Relaxed structures from a DFT study of an adlayer of N(CH3)2 on Al-terminated Al3Ta(110)

They can include metastable forms and reference structures, such as a clean host or a free molecule. Learned potentials proposed many of the starting structures, and made any amorphous part.

A slab (Al66C16H48N8Ta18), relaxed in rev-vdW-DF2 with the first 48 atoms held:
156
Lattice="10.8783 0 0 -2.7196 12.8247 0 0 0 25" pbc="T T F"
Al 1.36 2.138 6
Al 4.079 2.138 6
Al 6.799 2.138 6
Al 9.518 2.138 6
Al -1.36 6.412 6
Al 1.36 6.412 6
Al 4.079 6.412 6
Al 6.799 6.412 6
Al -1.36 10.687 6
Al 1.36 10.687 6
Al 4.079 10.687 6
Al 6.799 10.687 6
Al 0 0 7.36
Ta 2.72 0 7.36
Al 5.439 0 7.36
Ta 8.159 0 7.36
Ta 0 4.275 7.36
Al 2.72 4.275 7.36
Ta 5.439 4.275 7.36
Al 8.159 4.275 7.36
Al 0 8.55 7.36
Ta 2.72 8.55 7.36
Al 5.439 8.55 7.36
Ta 8.159 8.55 7.36
Al 1.36 2.138 8.72
Al 4.079 2.138 8.72
Al 6.799 2.138 8.72
Al 9.518 2.138 8.72
Al -1.36 6.412 8.72
Al 1.36 6.412 8.72
Al 4.079 6.412 8.72
Al 6.799 6.412 8.72
Al -1.36 10.687 8.72
Al 1.36 10.687 8.72
Al 4.079 10.687 8.72
Al 6.799 10.687 8.72
Ta 0 0 10.079
Al 2.72 0 10.079
Ta 5.439 0 10.079
Al 8.159 0 10.079
Al 0 4.275 10.079
Ta 2.72 4.275 10.079
Al 5.439 4.275 10.079
Ta 8.159 4.275 10.079
Ta 0 8.55 10.079
Al 2.72 8.55 10.079
Ta 5.439 8.55 10.079
Al 8.159 8.55 10.079
Al 9.509 2.145 11.409
Al 1.377 2.153 11.408
Al 1.362 6.422 11.359
Al 6.803 6.406 11.359
Al -1.38 10.689 11.404
Al 4.077 10.677 11.408
Al 4.094 2.142 11.502
Al 6.793 2.139 11.509
Al -1.344 6.427 11.484
Al 4.081 6.405 11.49
Al 1.348 10.679 11.481
Al 6.794 10.677 11.501
Ta 0.024 4.3 12.727
Ta 2.703 8.54 12.744
Ta 8.146 8.512 12.731
Ta -0.015 12.817 12.728
Ta 5.427 12.811 12.727
Ta 5.464 4.3 12.751
Al 2.763 4.302 12.923
Al 8.179 4.302 12.908
Al 5.433 8.488 12.909
Al 10.845 0.032 12.961
Al -0.031 8.585 13.036
Al 2.715 12.763 12.99
Al 1.381 6.422 13.918
Al 6.819 6.4 13.932
Al 1.303 2.176 14.042
Al 9.541 2.206 14.071
Al 4.059 10.547 14.077
Al -1.353 10.78 14.052
Al 3.963 2.111 14.349
Al 1.316 10.715 14.338
Al 6.753 10.732 14.337
Al 6.86 2.046 14.365
Al 4.104 6.343 14.449
Al -1.316 6.445 14.404
N 2.398 2.47 15.642
N 8.322 10.782 15.597
N 5.388 1.895 15.691
N 8.394 2.444 15.662
H 7.926 4.508 15.711
H 2.415 4.584 15.736
H 8.34 8.69 15.711
N 5.27 10.344 15.652
H 5.963 8.346 15.75
H 2.344 8.602 15.846
H 5.41 3.982 15.928
H 0.042 0.012 15.992
H 2.52 12.626 16.009
H 2.263 0.445 16.12
H 4.655 12.28 16.124
H 8.916 0.49 16.231
N 1.323 10.404 16.187
C 2.104 3.722 16.334
C 8.476 3.761 16.295
N 4.242 6.231 16.326
N -1.233 6.525 16.282
H 9.525 4.082 16.366
H 6.287 5.737 16.413
H 0.733 5.838 16.376
C 5.407 9.069 16.363
C 8.572 9.547 16.352
H 1.02 3.788 16.531
C 8.283 11.896 16.542
C 5.338 0.731 16.58
C 2.122 1.414 16.611
C 5.378 3.083 16.555
H 4.431 8.635 16.6
H -1.248 9.459 16.649
C 4.792 11.325 16.632
C 8.82 1.477 16.68
H 7.683 7.151 16.717
C 1.826 9.138 16.654
H 2.268 6.755 16.811
H 1.081 1.49 16.976
C -0.098 6.087 17.044
H 1.003 8.496 17.024
H 9.806 1.771 17.094
C 5.456 6.025 17.071
H 3.821 11.01 17.052
H 0.345 12.049 17.068
H 6.239 0.685 17.21
H 4.464 3.116 17.167
H 6.233 3.071 17.246
C 8.581 6.786 17.22
H 7.421 11.794 17.222
H -1.694 11.916 17.169
H 4.488 0.815 17.266
H 8.054 3.73 17.313
H 2.626 3.767 17.304
C 3.212 6.516 17.296
H 5.957 9.229 17.305
H 7.951 9.519 17.26
C 0.817 11.108 17.34
H 8.113 1.437 17.529
H 2.77 1.5 17.501
H 2.526 9.274 17.505
H 5.497 11.447 17.474
H 5.76 6.937 17.626
H -0.314 5.185 17.663
H 5.339 5.233 17.842
H 8.3 5.876 17.792
H 0.243 6.863 17.761
H 0.078 10.496 17.9
H 3.04 5.656 17.978
H 3.487 7.366 17.956
H 8.885 7.537 17.98
H 1.632 11.329 18.066

A slab (Al66C16H48N8Ta18), relaxed in rev-vdW-DF2 with the first 48 atoms held:
156
Lattice="10.8783 0 0 -2.7196 12.8247 0 0 0 25" pbc="T T F"
Al 1.36 2.138 6
Al 4.079 2.138 6
Al 6.799 2.138 6
Al 9.518 2.138 6
Al -1.36 6.412 6
Al 1.36 6.412 6
Al 4.079 6.412 6
Al 6.799 6.412 6
Al -1.36 10.687 6
Al 1.36 10.687 6
Al 4.079 10.687 6
Al 6.799 10.687 6
Al 0 0 7.36
Ta 2.72 0 7.36
Al 5.439 0 7.36
Ta 8.159 0 7.36
Ta 0 4.275 7.36
Al 2.72 4.275 7.36
Ta 5.439 4.275 7.36
Al 8.159 4.275 7.36
Al 0 8.55 7.36
Ta 2.72 8.55 7.36
Al 5.439 8.55 7.36
Ta 8.159 8.55 7.36
Al 1.36 2.138 8.72
Al 4.079 2.138 8.72
Al 6.799 2.138 8.72
Al 9.518 2.138 8.72
Al -1.36 6.412 8.72
Al 1.36 6.412 8.72
Al 4.079 6.412 8.72
Al 6.799 6.412 8.72
Al -1.36 10.687 8.72
Al 1.36 10.687 8.72
Al 4.079 10.687 8.72
Al 6.799 10.687 8.72
Ta 0 0 10.079
Al 2.72 0 10.079
Ta 5.439 0 10.079
Al 8.159 0 10.079
Al 0 4.275 10.079
Ta 2.72 4.275 10.079
Al 5.439 4.275 10.079
Ta 8.159 4.275 10.079
Ta 0 8.55 10.079
Al 2.72 8.55 10.079
Ta 5.439 8.55 10.079
Al 8.159 8.55 10.079
Al 4.091 2.127 11.419
Al 9.514 2.144 11.397
Al 1.359 6.412 11.353
Al 6.799 6.412 11.351
Al -1.373 10.697 11.42
Al 4.083 10.68 11.397
Al 1.372 2.146 11.5
Al 6.795 2.131 11.499
Al -1.349 6.43 11.481
Al 4.066 6.394 11.477
Al 1.346 10.678 11.5
Al 6.801 10.693 11.499
Ta 8.157 0 12.72
Ta 0.014 4.29 12.735
Ta 5.456 4.295 12.724
Ta 2.701 8.533 12.733
Ta 8.139 8.53 12.725
Ta -0.002 12.823 12.768
Al 8.167 4.34 12.902
Al 5.428 8.483 12.901
Al -0.015 0.102 12.985
Al 2.755 4.263 13.023
Al -0.04 8.555 13.026
Al 2.732 12.719 12.982
Al 1.356 6.41 13.906
Al 6.799 6.412 13.922
Al 4.038 2.052 14.073
Al 9.53 2.28 14.055
Al 4.063 10.541 14.053
Al -1.324 10.767 14.079
Al 6.814 2.073 14.32
Al 4.07 6.395 14.348
Al 6.782 10.747 14.32
Al 1.357 2.281 14.409
Al -1.362 6.427 14.373
Al 1.359 10.542 14.409
N 5.271 2 15.601
N 8.322 2.43 15.606
N 5.271 10.404 15.603
N 8.321 10.818 15.61
H 5.224 4.11 15.835
H 7.43 4.34 15.753
H 6.191 8.51 15.774
H 0.234 0.089 15.939
H 8.386 8.705 15.86
H 2.477 12.73 15.939
H 4.645 12.35 16.034
H 8.967 0.494 16.056
H 0.167 4.334 16.198
N 4.051 6.232 16.211
N -1.29 6.596 16.238
H 0.689 7.306 16.17
H 2.583 8.515 16.198
N 1.244 2.521 16.27
C 8.167 3.722 16.287
H 9.104 4.283 16.318
H 2.049 5.613 16.265
H 4.51 8.538 16.309
C 5.436 9.117 16.293
N 1.482 10.312 16.27
C 5.07 3.203 16.432
C 8.525 9.62 16.449
C 5.215 0.845 16.505
C -2.504 11.977 16.508
C 8.778 1.43 16.583
H 6.057 6.653 16.606
C 4.822 11.416 16.571
H 2.397 0.863 16.805
H 4.04 3.227 16.819
H 7.648 6.05 16.826
H -1.327 9.614 16.847
H 0.308 11.954 16.806
C 0.561 3.613 16.928
C 2.891 5.815 16.94
C -0.111 7.084 16.891
C 2.188 9.235 16.929
H 3.877 11.119 17.044
H 4.316 0.901 17.129
H 9.72 1.743 17.056
C 5.151 6.338 17.129
H -1.605 11.926 17.133
H 6.079 0.843 17.189
C 8.567 6.457 17.243
H 7.511 11.98 17.193
C 1.852 1.687 17.276
H 5.755 3.195 17.294
H 7.806 3.571 17.317
H 5.776 9.28 17.328
H 7.832 9.628 17.306
C 0.866 11.139 17.277
H 8.034 1.268 17.381
H -0.316 8.027 17.438
H 5.566 11.577 17.369
H 3.085 4.877 17.501
H -0.275 3.26 17.566
H 1.238 4.141 17.62
H 0.281 6.368 17.645
H 1.526 8.701 17.632
H 3.025 9.602 17.556
H 5.368 5.382 17.651
H 2.567 6.564 17.694
H 8.322 7.421 17.738
H 2.557 2.261 17.915
H 4.955 7.083 17.931
H 0.169 10.556 17.918
H 1.098 1.257 17.972
H 1.614 11.58 17.971
H 8.894 5.773 18.058

A slab (Al66C16H48N8Ta18), relaxed in rev-vdW-DF2 with the first 48 atoms held:
156
Lattice="10.8783 0 0 -2.7196 12.8247 0 0 0 25" pbc="T T F"
Al 1.36 2.138 6
Al 4.079 2.138 6
Al 6.799 2.138 6
Al 9.518 2.138 6
Al -1.36 6.412 6
Al 1.36 6.412 6
Al 4.079 6.412 6
Al 6.799 6.412 6
Al -1.36 10.687 6
Al 1.36 10.687 6
Al 4.079 10.687 6
Al 6.799 10.687 6
Al 0 0 7.36
Ta 2.72 0 7.36
Al 5.439 0 7.36
Ta 8.159 0 7.36
Ta 0 4.275 7.36
Al 2.72 4.275 7.36
Ta 5.439 4.275 7.36
Al 8.159 4.275 7.36
Al 0 8.55 7.36
Ta 2.72 8.55 7.36
Al 5.439 8.55 7.36
Ta 8.159 8.55 7.36
Al 1.36 2.138 8.72
Al 4.079 2.138 8.72
Al 6.799 2.138 8.72
Al 9.518 2.138 8.72
Al -1.36 6.412 8.72
Al 1.36 6.412 8.72
Al 4.079 6.412 8.72
Al 6.799 6.412 8.72
Al -1.36 10.687 8.72
Al 1.36 10.687 8.72
Al 4.079 10.687 8.72
Al 6.799 10.687 8.72
Ta 0 0 10.079
Al 2.72 0 10.079
Ta 5.439 0 10.079
Al 8.159 0 10.079
Al 0 4.275 10.079
Ta 2.72 4.275 10.079
Al 5.439 4.275 10.079
Ta 8.159 4.275 10.079
Ta 0 8.55 10.079
Al 2.72 8.55 10.079
Ta 5.439 8.55 10.079
Al 8.159 8.55 10.079
Al 4.096 2.134 11.405
Al 9.513 2.147 11.404
Al 1.36 6.412 11.373
Al 6.799 6.412 11.353
Al -1.376 10.691 11.405
Al 4.084 10.677 11.405
Al 6.796 2.135 11.508
Al 1.371 2.15 11.47
Al -1.347 6.426 11.492
Al 4.067 6.399 11.493
Al 1.348 10.675 11.47
Al 6.801 10.69 11.508
Ta 2.72 0 12.739
Ta 8.159 0 12.733
Ta 0.021 4.283 12.74
Ta 5.457 4.301 12.735
Ta 2.699 8.542 12.74
Ta 8.14 8.523 12.734
Al 8.172 4.332 12.908
Al 5.426 8.493 12.909
Al -0.022 0.101 12.952
Al 2.755 4.252 13.036
Al -0.036 8.573 13.035
Al 2.741 12.722 12.952
Al 1.36 6.413 13.939
Al 6.798 6.412 13.928
Al 4.072 2.026 14.048
Al -1.352 10.798 14.046
Al 9.541 2.28 14.085
Al 4.057 10.544 14.087
Al 6.857 2.043 14.348
Al 1.397 2.139 14.295
Al 1.323 10.683 14.297
Al 6.741 10.78 14.347
Al 4.063 6.355 14.422
Al -1.345 6.471 14.416
N 5.284 1.954 15.583
N 8.315 10.87 15.582
N 8.347 2.462 15.665
H 5.354 4.047 15.738
H 7.678 4.468 15.741
H 5.921 8.357 15.741
H 8.246 8.778 15.741
N 5.25 10.362 15.666
H 0.279 4.192 15.906
H 2.45 8.637 15.916
H 0.223 0.129 15.971
H 2.494 12.696 15.975
N 1.347 2.409 16.14
N 1.377 10.417 16.142
H 8.958 0.517 16.152
H 4.638 12.307 16.151
N 4.134 6.223 16.292
N 9.465 6.603 16.287
C 5.084 3.188 16.361
C 8.214 3.744 16.369
C 5.388 9.081 16.372
C 8.521 9.637 16.36
C 5.242 0.824 16.516
H 6.153 5.689 16.488
H 7.447 7.136 16.49
C -2.52 12.001 16.514
H 9.189 4.175 16.619
H 0.583 6.124 16.634
H 4.415 8.651 16.627
H -1.3 9.507 16.648
C 8.799 1.472 16.655
H 4.029 3.319 16.657
C 0.815 3.628 16.683
H 2.14 6.708 16.651
C 1.914 9.203 16.691
C 4.801 11.354 16.656
H 2.456 0.784 16.811
H 0.266 12.044 16.802
H 9.753 1.787 17.11
H 1.622 4.268 17.084
C 5.301 6 17.099
C 8.3 6.824 17.098
H 1.111 8.563 17.099
H 3.848 11.038 17.114
H 6.121 0.842 17.181
H 4.359 0.895 17.158
C 1.936 1.654 17.21
C -0.32 6.374 17.189
C 3.046 6.455 17.2
C 0.785 11.176 17.208
H -1.634 11.933 17.152
H 7.482 11.981 17.183
H 5.702 3.169 17.271
H 7.648 3.6 17.304
H 5.961 9.226 17.302
H 7.911 9.659 17.275
H 8.064 1.345 17.47
H 0.126 3.431 17.532
H 2.603 9.408 17.538
H 5.538 11.483 17.468
H 8.007 5.913 17.663
H 5.597 6.91 17.665
H 2.66 2.261 17.794
H 2.84 5.563 17.831
H -0.113 7.266 17.819
H 0.059 10.571 17.791
H 1.174 1.307 17.943
H 5.123 5.218 17.867
H -0.528 5.545 17.902
H 3.26 7.283 17.912
H 8.481 7.606 17.866
H 1.544 11.525 17.942

A slab (Al66C16H48N8Ta18), relaxed in rev-vdW-DF2 with the first 48 atoms held:
156
Lattice="10.8783 0 0 -2.7196 12.8247 0 0 0 25" pbc="T T F"
Al 1.36 2.138 6
Al 4.079 2.138 6
Al 6.799 2.138 6
Al 9.518 2.138 6
Al -1.36 6.412 6
Al 1.36 6.412 6
Al 4.079 6.412 6
Al 6.799 6.412 6
Al -1.36 10.687 6
Al 1.36 10.687 6
Al 4.079 10.687 6
Al 6.799 10.687 6
Al 0 0 7.36
Ta 2.72 0 7.36
Al 5.439 0 7.36
Ta 8.159 0 7.36
Ta 0 4.275 7.36
Al 2.72 4.275 7.36
Ta 5.439 4.275 7.36
Al 8.159 4.275 7.36
Al 0 8.55 7.36
Ta 2.72 8.55 7.36
Al 5.439 8.55 7.36
Ta 8.159 8.55 7.36
Al 1.36 2.138 8.72
Al 4.079 2.138 8.72
Al 6.799 2.138 8.72
Al 9.518 2.138 8.72
Al -1.36 6.412 8.72
Al 1.36 6.412 8.72
Al 4.079 6.412 8.72
Al 6.799 6.412 8.72
Al -1.36 10.687 8.72
Al 1.36 10.687 8.72
Al 4.079 10.687 8.72
Al 6.799 10.687 8.72
Ta 0 0 10.079
Al 2.72 0 10.079
Ta 5.439 0 10.079
Al 8.159 0 10.079
Al 0 4.275 10.079
Ta 2.72 4.275 10.079
Al 5.439 4.275 10.079
Ta 8.159 4.275 10.079
Ta 0 8.55 10.079
Al 2.72 8.55 10.079
Ta 5.439 8.55 10.079
Al 8.159 8.55 10.079
Al 1.38 2.148 11.413
Al 9.505 2.141 11.413
Al -1.341 6.427 11.404
Al 1.358 6.434 11.436
Al 6.799 6.408 11.357
Al -1.378 10.698 11.421
Al 4.078 10.674 11.413
Al 4.082 2.139 11.511
Al 6.782 2.129 11.496
Al 4.081 6.412 11.502
Al 1.359 10.682 11.493
Al 6.791 10.679 11.489
Ta 8.151 0.001 12.738
Ta 0.016 4.278 12.682
Ta 5.456 4.284 12.748
Ta 8.159 8.523 12.733
Ta -0.017 12.795 12.744
Ta 2.71 8.539 12.763
Al 8.169 4.273 12.853
Al 2.736 4.353 12.947
Al 5.432 8.477 12.91
Al 10.854 0.029 12.976
Al -0.008 8.599 12.962
Al 2.712 12.763 12.992
Al 6.827 6.404 13.924
Al 1.336 2.188 14.053
Al 9.543 2.245 14.083
Al -1.323 6.391 14.077
Al 4.075 10.584 14.074
Al -1.377 10.724 14.114
Al 1.341 6.471 14.165
Al 4.068 2.153 14.345
Al 6.793 10.71 14.3
Al 6.875 2.072 14.355
Al 1.334 10.658 14.394
Al 4.147 6.264 14.481
N 2.509 2.445 15.614
H 8.78 4.748 15.619
N 5.305 10.332 15.607
N 5.457 1.835 15.744
N 8.362 2.66 15.653
H 7.086 4.349 15.739
H 2.15 4.521 15.728
N -0.105 6.498 15.678
N 8.273 10.888 15.681
H 0.203 0.167 15.798
H 6.229 8.429 15.841
H 2.918 12.547 15.803
H 2.548 0.404 16.03
H 4.492 8.407 16.048
H -0.226 8.606 15.954
H 2.677 8.73 16.014
C 8.078 4.037 16.077
H -0.113 4.417 16.091
H 8.207 8.826 16.112
H 5.229 12.346 16.143
C 5.382 9.005 16.238
H 5.196 3.863 16.295
N 1.443 10.406 16.258
C 2.337 3.668 16.392
N 4.335 6.187 16.37
C 5.579 0.577 16.485
H 9.111 0.876 16.474
H 6.45 6.058 16.458
C -0.334 7.674 16.522
C -2.552 12.121 16.464
C 2.409 1.347 16.572
C -0.126 5.374 16.626
C 8.3 9.78 16.645
C 5.152 11.37 16.633
C 8.886 1.893 16.795
C 5.408 2.894 16.764
H 2.315 6.589 16.805
C 2.308 9.394 16.807
H 3.214 3.898 17
H -1.343 7.609 16.959
H 0.089 11.809 17.049
H 6.478 0.606 17.116
H 1.422 1.364 17.065
H 1.48 3.537 17.069
C 5.572 6.131 17.12
H 4.176 11.307 17.133
H -1.671 12.118 17.115
H 7.46 12.213 17.131
H 4.725 0.423 17.154
H 9.826 2.34 17.174
H 8.133 4.14 17.172
H -1.638 9.792 17.215
H 6.349 2.944 17.33
H -1.027 5.435 17.258
H 0.736 5.436 17.306
C 3.276 6.452 17.317
H 5.51 9.107 17.326
H 3.158 1.437 17.374
H 0.374 7.682 17.365
H 3.167 9.824 17.358
H 7.48 9.87 17.374
C 0.771 11.025 17.372
H 5.918 11.278 17.417
H 4.622 2.676 17.504
H 8.172 1.851 17.637
H 1.776 8.783 17.555
H 5.715 7.035 17.746
H 5.601 5.273 17.826
H 3.474 7.367 17.915
H 0.19 10.28 17.958
H 3.161 5.63 18.057
H 1.489 11.468 18.097

A slab (Al66C18H54N9Ta18), relaxed in rev-vdW-DF2 with the first 48 atoms held:
165
Lattice="10.8783 0 0 -2.7196 12.8247 0 0 0 25" pbc="T T F"
Al 1.36 2.138 6
Al 4.079 2.138 6
Al 6.799 2.138 6
Al 9.518 2.138 6
Al -1.36 6.412 6
Al 1.36 6.412 6
Al 4.079 6.412 6
Al 6.799 6.412 6
Al -1.36 10.687 6
Al 1.36 10.687 6
Al 4.079 10.687 6
Al 6.799 10.687 6
Al 0 0 7.36
Ta 2.72 0 7.36
Al 5.439 0 7.36
Ta 8.159 0 7.36
Ta 0 4.275 7.36
Al 2.72 4.275 7.36
Ta 5.439 4.275 7.36
Al 8.159 4.275 7.36
Al 0 8.55 7.36
Ta 2.72 8.55 7.36
Al 5.439 8.55 7.36
Ta 8.159 8.55 7.36
Al 1.36 2.138 8.72
Al 4.079 2.138 8.72
Al 6.799 2.138 8.72
Al 9.518 2.138 8.72
Al -1.36 6.412 8.72
Al 1.36 6.412 8.72
Al 4.079 6.412 8.72
Al 6.799 6.412 8.72
Al -1.36 10.687 8.72
Al 1.36 10.687 8.72
Al 4.079 10.687 8.72
Al 6.799 10.687 8.72
Ta 0 0 10.079
Al 2.72 0 10.079
Ta 5.439 0 10.079
Al 8.159 0 10.079
Al 0 4.275 10.079
Ta 2.72 4.275 10.079
Al 5.439 4.275 10.079
Ta 8.159 4.275 10.079
Ta 0 8.55 10.079
Al 2.72 8.55 10.079
Ta 5.439 8.55 10.079
Al 8.159 8.55 10.079
Al 1.362 2.145 11.421
Al 6.795 2.121 11.429
Al 4.081 6.423 11.394
Al 9.514 6.393 11.409
Al 1.356 10.681 11.4
Al 6.803 10.706 11.428
Al 4.077 2.137 11.476
Al 9.522 2.129 11.499
Al 1.362 6.405 11.494
Al 6.797 6.411 11.454
Al -1.356 10.689 11.473
Al 4.077 10.699 11.493
Ta 2.72 0.016 12.715
Ta 5.437 4.26 12.709
Ta 2.715 8.555 12.744
Ta 8.156 8.559 12.706
Ta 8.155 0.004 12.78
Ta 0.006 4.263 12.762
Al 0.017 0.052 12.939
Al 8.144 4.174 12.921
Al 2.739 4.319 12.931
Al -0.023 8.46 12.925
Al 5.453 8.656 12.916
Al 2.699 12.785 12.942
Al 4.06 6.503 14.015
Al 1.354 10.606 14.031
Al 6.766 2.121 14.144
Al 1.396 2.162 14.121
Al -1.337 6.318 14.054
Al 6.801 10.727 14.144
Al 6.8 6.413 14.177
Al -1.422 10.614 14.27
Al 4.079 2.147 14.353
Al 9.53 2.186 14.426
Al 1.369 6.47 14.421
Al 4.07 10.667 14.409
H 3.246 4.512 15.537
N 8.25 6.108 15.533
N 5.328 6.715 15.506
N 0.098 10.408 15.538
H 0.627 0.185 15.552
H 2.168 12.615 15.556
N 5.533 1.811 15.74
N 2.608 2.49 15.723
N 8.042 11.016 15.726
H 9.784 0.07 15.823
H 7.481 4.155 15.806
H 1.533 4.313 15.783
H 6.084 8.671 15.776
H 0.031 12.447 15.842
H 3.879 12.807 15.82
H 5.374 4.684 15.86
H 8.18 8.139 15.89
H -0.705 8.484 15.919
H 4.37 8.547 15.982
H 1.022 8.556 16.002
C 5.627 0.391 16.102
C 2.503 3.911 16.078
H 9.191 4.28 16.064
C 8.017 12.438 16.095
C 8.256 4.815 16.221
C 5.299 8.015 16.179
C 0.123 9.122 16.244
N 9.533 2.178 16.321
N 1.37 6.459 16.318
N 4.069 10.674 16.303
C 5.303 5.602 16.454
C 8.231 7.219 16.482
C 0.084 11.543 16.46
H 7.728 1.142 16.588
H -0.436 5.43 16.57
H 2.287 9.626 16.606
H 5.862 11.727 16.592
H 0.454 3.199 16.664
H 3.169 7.472 16.664
H 1.757 0.979 16.999
C 2.608 1.658 16.957
C 5.515 2.645 16.973
H 6.362 3.329 17.028
H 4.381 5.577 17.044
H 7.213 9.456 16.958
C 8.007 10.2 16.973
H 3.526 1.073 17.061
H 4.593 3.226 17.067
H 9.126 7.244 17.115
H -0.782 11.517 17.136
H 0.988 11.583 17.08
H 5.479 0.229 17.179
C 8.515 1.619 17.17
C -0.355 2.721 17.212
H 2.64 4.078 17.156
H 6.144 5.641 17.161
C 0.346 5.906 17.159
C 2.357 7 17.211
H 7.363 7.172 17.154
H -1.924 9.693 17.176
C 3.072 10.119 17.174
C 5.074 11.237 17.164
H 8.177 12.586 17.173
H 8.09 4.934 17.304
H 5.432 7.912 17.268
H 0.07 9.261 17.336
H 2.538 2.305 17.843
H 8.065 2.397 17.823
H -0.107 6.687 17.81
H 5.523 10.458 17.814
H 7.798 10.848 17.834
H 2.615 10.897 17.826
H 8.935 0.86 17.866
H 0.07 1.936 17.872
H 5.58 1.999 17.86
H 10.082 3.473 17.901
H 0.755 5.15 17.863
H 2.777 6.215 17.88
H 1.918 7.753 17.9
H 3.509 9.379 17.879
H 4.642 11.988 17.861

A slab (Al66C20H60N10Ta18), relaxed in rev-vdW-DF2 with the first 48 atoms held:
174
Lattice="10.8783 0 0 -2.7196 12.8247 0 0 0 25" pbc="T T F"
Al 1.36 2.138 6
Al 4.079 2.138 6
Al 6.799 2.138 6
Al 9.518 2.138 6
Al -1.36 6.412 6
Al 1.36 6.412 6
Al 4.079 6.412 6
Al 6.799 6.412 6
Al -1.36 10.687 6
Al 1.36 10.687 6
Al 4.079 10.687 6
Al 6.799 10.687 6
Al 0 0 7.36
Ta 2.72 0 7.36
Al 5.439 0 7.36
Ta 8.159 0 7.36
Ta 0 4.275 7.36
Al 2.72 4.275 7.36
Ta 5.439 4.275 7.36
Al 8.159 4.275 7.36
Al 0 8.55 7.36
Ta 2.72 8.55 7.36
Al 5.439 8.55 7.36
Ta 8.159 8.55 7.36
Al 1.36 2.138 8.72
Al 4.079 2.138 8.72
Al 6.799 2.138 8.72
Al 9.518 2.138 8.72
Al -1.36 6.412 8.72
Al 1.36 6.412 8.72
Al 4.079 6.412 8.72
Al 6.799 6.412 8.72
Al -1.36 10.687 8.72
Al 1.36 10.687 8.72
Al 4.079 10.687 8.72
Al 6.799 10.687 8.72
Ta 0 0 10.079
Al 2.72 0 10.079
Ta 5.439 0 10.079
Al 8.159 0 10.079
Al 0 4.275 10.079
Ta 2.72 4.275 10.079
Al 5.439 4.275 10.079
Ta 8.159 4.275 10.079
Ta 0 8.55 10.079
Al 2.72 8.55 10.079
Ta 5.439 8.55 10.079
Al 8.159 8.55 10.079
Al 1.409 2.154 11.286
Al 6.849 2.154 11.286
Al 1.343 10.684 11.347
Al 6.782 10.684 11.347
Al 1.346 6.411 11.485
Al 4.05 6.405 11.489
Al 6.786 6.411 11.485
Al 9.489 6.405 11.489
Al -1.352 10.684 11.48
Al 4.087 10.683 11.48
Al 4.122 2.119 11.584
Al 9.561 2.119 11.584
Ta 2.671 8.577 12.724
Ta 8.11 8.577 12.724
Ta -0.042 4.284 12.807
Ta 5.397 4.284 12.807
Ta 2.724 0.018 12.865
Ta 8.163 0.018 12.865
Al 2.692 4.17 12.943
Al 8.131 4.17 12.943
Al -0.065 8.585 12.892
Al 5.374 8.585 12.892
Al 2.759 12.623 12.861
Al 8.198 12.623 12.862
Al 1.11 2.108 13.739
Al 6.549 2.108 13.739
Al 1.303 10.606 13.915
Al 6.742 10.606 13.915
Al 1.249 6.464 14.269
Al 4.02 6.482 14.296
Al 6.688 6.464 14.27
Al 9.459 6.483 14.296
Al -1.431 10.633 14.479
Al 4.008 10.632 14.478
N 3.433 0.963 15.028
N 8.872 0.962 15.028
Al 4.316 2.749 15.066
Al 9.756 2.749 15.066
H -0.029 0.218 15.266
H 5.409 0.217 15.265
N 2.618 6.171 15.614
N 8.058 6.171 15.614
H 1.558 1.741 15.7
H 6.997 1.74 15.7
N -0.089 6.899 15.695
N 5.35 6.899 15.695
C 4.436 0.169 15.76
C 9.875 0.169 15.76
H 1.842 4.228 15.761
H 7.282 4.228 15.761
H 0.724 8.856 15.771
H 6.164 8.856 15.771
H 1.416 11.939 15.767
H 6.857 11.939 15.767
H 4.436 12.809 15.847
C 2.273 0.926 15.927
C 7.712 0.924 15.926
H -1.003 12.811 15.85
H 2.617 8.226 15.965
H 8.056 8.226 15.966
H -0.993 8.802 16.073
H 4.447 8.802 16.073
C -0.067 8.259 16.243
C 5.372 8.259 16.243
H 3.528 4.391 16.32
H 8.968 4.391 16.321
H -0.005 4.894 16.331
C 2.555 4.881 16.285
H 5.434 4.894 16.331
C 7.994 4.881 16.286
N -1.652 10.804 16.385
N 3.787 10.803 16.384
H 1.794 10.108 16.482
H 7.234 10.109 16.482
C 2.633 7.301 16.555
C 8.073 7.301 16.556
H 4.553 0.508 16.803
H 9.991 0.508 16.803
H 1.197 2.998 16.842
H 6.635 2.997 16.839
C -0.106 5.891 16.766
C 5.333 5.891 16.765
H 2.566 1.066 16.975
H 8.003 1.062 16.974
N 4.574 2.8 16.986
N 10.014 2.799 16.985
H 0.294 11.41 16.973
H 5.732 11.411 16.971
C 2.623 10.401 17.136
C 8.062 10.402 17.136
H 1.777 7.298 17.226
H 3.512 7.32 17.198
H 7.216 7.298 17.227
H 8.951 7.319 17.199
H 2.238 4.984 17.33
H 7.677 4.984 17.33
H 0.117 8.246 17.329
H 5.556 8.246 17.328
H -1.027 5.896 17.358
H 4.412 5.896 17.358
C -0.655 11.097 17.397
C 4.785 11.096 17.395
H 0.699 6.042 17.492
H 6.138 6.041 17.491
C 0.434 2.794 17.584
C 5.873 2.794 17.582
H 2.621 2.841 17.839
H 8.06 2.838 17.835
H 2.838 9.54 17.808
H 8.276 9.541 17.809
H 2.268 11.217 17.8
H 7.706 11.219 17.8
H -0.46 10.215 18.045
H 4.981 10.214 18.042
H 0.676 1.821 18.079
H 6.116 1.821 18.077
C 3.665 2.749 18.114
C 9.103 2.747 18.112
H -1.001 11.905 18.079
H 4.438 11.902 18.079
H 0.53 3.574 18.375
H 5.971 3.574 18.373
H 3.777 1.803 18.695
H 9.215 1.801 18.693
H 3.887 3.572 18.832
H 9.323 3.57 18.831
